Relaxed crystal structures

V4Zn5 (I4/mmm), relaxed in r2SCAN+rVV10:
{"group": "I4/mmm", "cell": {"a": 8.693, "c": 3.227}, "sites": [["V", "8i", 0.3418, 0, 0], ["Zn", "2a", 0, 0, 0], ["Zn", "8h", 0.3305, 0.3305, 0]]}

Pd8Si (I4/mmm), relaxed in r2SCAN+rVV10:
{"group": "I4/mmm", "cell": {"a": 8.155, "c": 3.884}, "sites": [["Pd", "8h", 0.3376, 0.3376, 0], ["Pd", "8i", 0.3282, 0, 0], ["Si", "2a", 0, 0, 0]]}

TiTa8 (I4/mmm), relaxed in r2SCAN+rVV10:
{"group": "I4/mmm", "cell": {"a": 9.843, "c": 3.301}, "sites": [["Ti", "2a", 0, 0, 0], ["Ta", "8h", 0.3329, 0.3329, 0], ["Ta", "8i", 0.3324, 0, 0]]}

TcIr8 (I4/mmm), relaxed in r2SCAN+rVV10:
{"group": "I4/mmm", "cell": {"a": 8.13, "c": 3.828}, "sites": [["Tc", "2a", 0, 0, 0], ["Ir", "8h", 0.3366, 0.3366, 0], ["Ir", "8i", 0.3309, 0, 0]]}

VPt8 (I4/mmm), relaxed in r2SCAN+rVV10:
{"group": "I4/mmm", "cell": {"a": 8.303, "c": 3.866}, "sites": [["V", "2a", 0, 0, 0], ["Pt", "8h", 0.3393, 0.3393, 0], ["Pt", "8i", 0.3283, 0, 0]]}

TiPt8 (I4/mmm), relaxed in r2SCAN+rVV10:
{"group": "I4/mmm", "cell": {"a": 8.322, "c": 3.894}, "sites": [["Ti", "2a", 0, 0, 0], ["Pt", "8h", 0.3381, 0.3381, 0], ["Pt", "8i", 0.3292, 0, 0]]}

ScPt8 (I4/mmm), relaxed in r2SCAN+rVV10:
{"group": "I4/mmm", "cell": {"a": 8.368, "c": 3.934}, "sites": [["Sc", "2a", 0, 0, 0], ["Pt", "8h", 0.3353, 0.3353, 0], ["Pt", "8i", 0.3312, 0, 0]]}

ZrPt8 (I4/mmm), relaxed in r2SCAN+rVV10:
{"group": "I4/mmm", "cell": {"a": 8.411, "c": 3.954}, "sites": [["Zr", "2a", 0, 0, 0], ["Pt", "8h", 0.335, 0.335, 0], ["Pt", "8i", 0.3322, 0, 0]]}

Mg8Pd (I4/mmm), relaxed in r2SCAN+rVV10:
{"group": "I4/mmm", "cell": {"a": 10.285, "c": 3.477}, "sites": [["Mg", "8h", 0.3482, 0.3482, 0], ["Mg", "8i", 0.3326, 0, 0], ["Pd", "2a", 0, 0, 0]]}

Li2Mg7 (Immm), no spin, relaxed in r2SCAN+rVV10:
{"group": "Immm", "cell": {"a": 9.304, "b": 9.259, "c": 4.551}, "sites": [["Mg", "2a", 0, 0, 0], ["Li", "4e", 0.3335, 0, 0], ["Mg", "4g", 0, 0.335, 0], ["Mg", "8n", 0.3327, 0.3326, 0]]}
